Relaxed structures from a DFT study of a free-standing (011) film of 8 cation layers cut from antipolar orthorhombic (Pbca) ZrO2; indexed on a 10.1 × 5.3 × 5.1 Å cell, bare

They can include metastable forms, forms that only their symmetry keeps from distorting, and reference structures, such as a clean host or a free molecule. Many lattices were held, and may come from another functional. Learned potentials proposed many of the starting structures, and made any amorphous part.

A film (64 O and 32 Zr atoms), relaxed in r2SCAN+rVV10:
96
Lattice="7.3182 0 0 0 10.0684 0 0 0 28.3" pbc="T T F"
O 1.314 0.65 6.986
O 1.467 5.961 7.055
O 6.203 3.068 7.536
O 5.077 5.421 7.607
O 4.895 0.45 7.671
Zr 3.267 6.305 7.805
O 5.96 7.966 7.752
Zr 2.941 1.268 7.911
Zr 6.842 1.307 7.908
Zr 6.968 6.297 7.916
O 3.27 3.208 8.116
O 3.115 8.147 8.499
O 1.138 1.962 9.14
Zr 5.073 3.812 9.142
Zr 5.056 8.978 9.282
O 7.057 4.804 9.421
O 3.204 5.342 9.516
O 7.044 9.823 9.513
O 0.574 7.163 9.553
O 3.278 0.242 9.666
O 5.73 2.022 9.804
Zr 1.672 3.765 9.831
Zr 1.611 8.88 9.86
O 5.161 7.153 10.353
O 3.248 2.994 10.792
Zr 6.922 6.173 11.236
Zr 6.922 1.176 11.273
O 5.297 4.785 11.345
O 5.202 9.821 11.333
O 1.521 0.222 11.425
O 2.499 7.935 11.396
O 0.52 2.985 11.529
O 1.611 5.269 11.464
Zr 3.584 6.153 11.533
Zr 3.559 1.171 11.613
O 7.129 7.962 12.222
O 5.251 2.044 12.484
Zr 1.517 8.894 13.145
Zr 1.518 3.874 13.152
O 3.47 4.793 13.199
O 7.066 5.275 13.19
O 4.437 7.127 13.175
O 7.176 0.224 13.264
O 2.487 2.082 13.333
Zr 5.429 3.87 13.34
Zr 5.444 8.907 13.3
O 3.509 9.827 13.285
O 1.703 7.094 14.072
O 7.148 2.969 14.232
O 5.343 0.236 15.017
Zr 3.409 1.157 15.001
Zr 3.422 6.193 14.964
O 6.366 7.982 14.969
O 1.676 9.84 15.039
O 4.415 2.937 15.128
O 1.785 4.788 15.114
O 5.381 5.27 15.105
Zr 0.016 1.17 15.159
Zr 0.014 6.19 15.152
O 3.6 8.02 15.819
O 1.723 2.102 16.08
Zr 5.293 8.893 16.689
Zr 5.268 3.91 16.77
O 7.239 4.794 16.841
O 1.013 7.078 16.775
O 6.353 2.128 16.908
O 0.012 9.841 16.878
O 3.65 0.242 16.97
O 3.552 5.278 16.959
Zr 1.93 8.887 17.03
Zr 1.928 3.89 17.068
O 5.604 7.069 17.507
O 3.69 2.91 17.951
Zr 7.24 1.183 18.444
Zr 7.176 6.299 18.473
O 3.118 8.04 18.501
O 5.572 9.821 18.636
O 1.807 0.24 18.789
O 0.959 2.898 18.75
O 5.644 4.721 18.789
O 1.792 5.258 18.883
Zr 3.795 1.086 19.02
Zr 3.772 6.25 19.163
O 0.393 8.101 19.164
O 5.735 1.916 19.803
O 5.578 6.857 20.186
Zr 1.88 3.764 20.388
Zr 2.007 8.757 20.395
Zr 5.907 8.797 20.392
Zr 5.579 3.756 20.499
O 2.892 2.098 20.552
O 3.954 9.613 20.632
O 3.771 4.642 20.698
O 2.643 6.995 20.768
O 0.061 4.1 21.248
O 0.217 9.42 21.314

A film (64 O and 32 Zr atoms), relaxed in r2SCAN+rVV10:
96
Lattice="7.3182 0 0 0 10.0684 0 0 0 28.6" pbc="T T F"
O 1.308 0.631 7.019
O 1.46 5.962 7.089
O 6.195 3.06 7.561
O 5.073 5.415 7.636
O 4.887 0.444 7.701
Zr 3.265 6.304 7.828
O 5.941 7.959 7.785
Zr 2.932 1.266 7.937
Zr 6.835 1.3 7.937
Zr 6.959 6.295 7.949
O 3.265 3.209 8.124
O 3.106 8.139 8.535
O 1.139 1.962 9.156
Zr 5.061 3.801 9.167
Zr 5.046 8.978 9.314
O 7.047 4.801 9.449
O 3.195 5.342 9.539
O 7.034 9.82 9.547
O 0.554 7.166 9.591
O 3.268 0.237 9.695
O 5.73 2.013 9.827
Zr 1.663 3.764 9.85
Zr 1.601 8.878 9.887
O 5.15 7.156 10.393
O 3.255 2.988 10.786
Zr 6.906 1.172 11.313
Zr 6.913 6.167 11.271
O 5.288 4.787 11.373
O 2.467 7.926 11.433
O 5.188 9.812 11.372
O 1.503 0.219 11.452
O 0.513 2.983 11.544
O 1.603 5.264 11.489
Zr 3.549 1.172 11.637
Zr 3.576 6.154 11.556
O 7.107 7.944 12.297
O 5.242 2.044 12.496
Zr 1.496 3.866 13.175
O 3.452 4.794 13.22
O 7.062 5.279 13.219
O 4.404 7.136 13.215
Zr 1.492 8.911 13.173
O 7.154 0.22 13.312
O 2.478 2.081 13.319
Zr 5.431 8.909 13.347
O 3.49 9.823 13.325
Zr 5.426 3.865 13.368
O 7.133 2.958 14.245
O 1.691 7.15 14.195
O 5.315 0.232 15.044
Zr 3.38 1.181 15.016
Zr 3.424 6.163 14.974
O 4.403 2.947 15.098
O 1.753 4.807 15.133
O 5.395 5.267 15.141
O 6.271 7.943 15.078
O 1.635 9.833 15.072
Zr 0.012 6.192 15.209
Zr 7.304 1.185 15.252
O 1.706 2.126 16.033
O 3.614 7.917 16.016
Zr 5.271 8.966 16.737
Zr 5.266 3.866 16.796
O 3.587 0.215 16.935
O 6.297 2.107 16.918
O 7.203 4.812 16.892
O 3.546 5.294 16.919
O 0.832 7.134 16.919
Zr 1.907 8.859 16.995
O 7.282 9.824 16.988
Zr 1.892 3.891 17.076
O 3.601 2.918 17.818
O 5.536 7.441 18.23
O 1.768 0.213 18.644
O 5.363 9.986 18.598
Zr 7.128 1.175 18.675
O 0.861 2.915 18.722
Zr 7.234 6.117 18.683
O 5.468 4.838 18.757
O 2.693 7.888 18.768
O 1.873 5.197 18.867
Zr 3.738 1.267 19.009
Zr 3.761 6.06 19.117
O 5.503 2.209 19.654
O 0.289 7.696 19.969
Zr 5.611 8.634 20.118
Zr 1.785 9.105 20.247
O 7.243 0.018 20.47
O 2.617 1.938 20.504
Zr 1.619 3.668 20.516
O 7.268 5.177 20.471
O 3.76 9.594 20.591
Zr 5.716 3.903 20.694
O 3.636 4.536 20.713
O 4.716 6.964 20.661
O 0.006 3.037 21.581

A film (64 O and 32 Zr atoms), relaxed in r2SCAN+rVV10:
96
Lattice="7.3182 0 0 0 10.0684 0 0 0 28.6" pbc="T T F"
O 1.303 0.647 6.977
O 1.459 5.967 7.046
O 6.192 3.067 7.522
O 5.067 5.419 7.599
O 4.883 0.449 7.664
O 5.939 7.96 7.747
Zr 3.26 6.309 7.795
Zr 2.929 1.267 7.902
Zr 6.832 1.307 7.899
Zr 6.958 6.297 7.907
O 3.259 3.209 8.102
O 3.102 8.147 8.497
O 1.13 1.962 9.127
Zr 5.061 3.809 9.13
Zr 5.043 8.981 9.275
O 7.046 4.804 9.41
O 3.191 5.344 9.505
O 0.557 7.165 9.545
O 7.032 9.823 9.506
O 3.263 0.242 9.659
O 5.725 2.022 9.79
Zr 1.66 3.766 9.817
Zr 1.598 8.879 9.858
O 5.145 7.159 10.357
O 3.24 2.992 10.774
Zr 6.912 6.171 11.227
Zr 6.908 1.176 11.268
O 5.285 4.789 11.333
O 5.187 9.821 11.325
O 1.505 0.22 11.421
O 2.479 7.932 11.395
O 0.509 2.985 11.515
O 1.598 5.267 11.452
Zr 3.569 6.154 11.522
Zr 3.544 1.173 11.605
O 7.113 7.96 12.221
O 5.242 2.04 12.463
Zr 1.503 3.867 13.141
Zr 1.499 8.901 13.15
O 3.452 4.793 13.182
O 7.052 5.278 13.18
O 4.402 7.136 13.188
O 7.163 0.226 13.268
O 2.476 2.073 13.312
Zr 5.416 3.867 13.327
Zr 5.439 8.909 13.288
O 3.493 9.82 13.286
O 1.688 7.107 14.083
O 7.136 2.969 14.222
Zr 3.405 6.204 14.937
O 5.326 0.219 15.01
Zr 3.391 1.141 14.991
O 6.331 7.974 14.965
O 4.409 2.913 15.072
O 1.762 4.799 15.098
O 5.36 5.249 15.097
O 1.659 9.824 15.06
Zr 0.005 1.175 15.182
Zr 7.303 6.179 15.153
O 3.544 7.975 15.949
O 1.724 2.112 16.02
Zr 5.275 3.821 16.742
Zr 5.313 8.932 16.693
O 0.929 7.107 16.785
O 6.356 2.116 16.889
O 7.212 4.805 16.854
O 3.503 5.272 16.926
O 0.008 9.85 16.908
O 3.668 0.212 16.97
Zr 1.888 3.858 17.034
Zr 1.907 8.878 17.084
O 5.499 7.047 17.461
O 3.647 2.899 17.833
Zr 7.113 6.33 18.48
Zr 7.252 1.123 18.575
O 1.9 0.296 18.723
O 1.041 2.874 18.75
O 5.546 4.725 18.75
O 5.497 9.789 18.681
Zr 3.846 6.227 18.82
O 2.889 7.951 18.795
O 1.696 5.351 18.878
Zr 3.866 1.091 19.021
O 0.337 8.201 19.085
O 5.644 2.088 19.585
O 5.513 6.958 20.014
Zr 1.77 3.873 20.335
Zr 1.754 9.054 20.422
O 0.126 0.374 20.496
Zr 5.274 3.782 20.484
Zr 6.033 8.809 20.53
O 3.268 2.508 20.573
O 3.585 5.066 20.567
O 3.802 9.665 20.698
O 7.193 4.09 21.101
O 0.374 8.244 21.623
